Relaxed crystal structures

Gd2Zr2N3 (C2/m), relaxed in r2SCAN:
{"group": "C2/m", "cell": {"a": 11.619, "b": 3.419, "c": 5.819, "beta": 105.91}, "sites": [["Gd", "4i", 0.3812, 0, 0.1486], ["Zr", "4i", 0.1414, 0, 0.3474], ["N", "2a", 0, 0, 0], ["N", "4i", 0.2525, 0, 0.7369]]}

Zr6N7 (R3), relaxed in r2SCAN:
{"group": "R3", "cell": {"a": 9.449, "c": 5.992}, "sites": [["Zr", "9b", 0.8328, 0.0464, 0.4167], ["Zr", "9b", 0.165, 0.4492, 0.6042], ["N", "3a", 0, 0, 0.1329], ["N", "9b", 0.8787, 0.259, 0.6365], ["N", "9b", 0.3961, 0.2665, 0.1311]]}

ZrN (Fm-3m), relaxed in HSE06:
{"group": "Fm-3m", "cell": {"a": 4.562}, "sites": [["Zr", "4a", 0, 0, 0], ["N", "4b", 0.5, 0.5, 0.5]]}
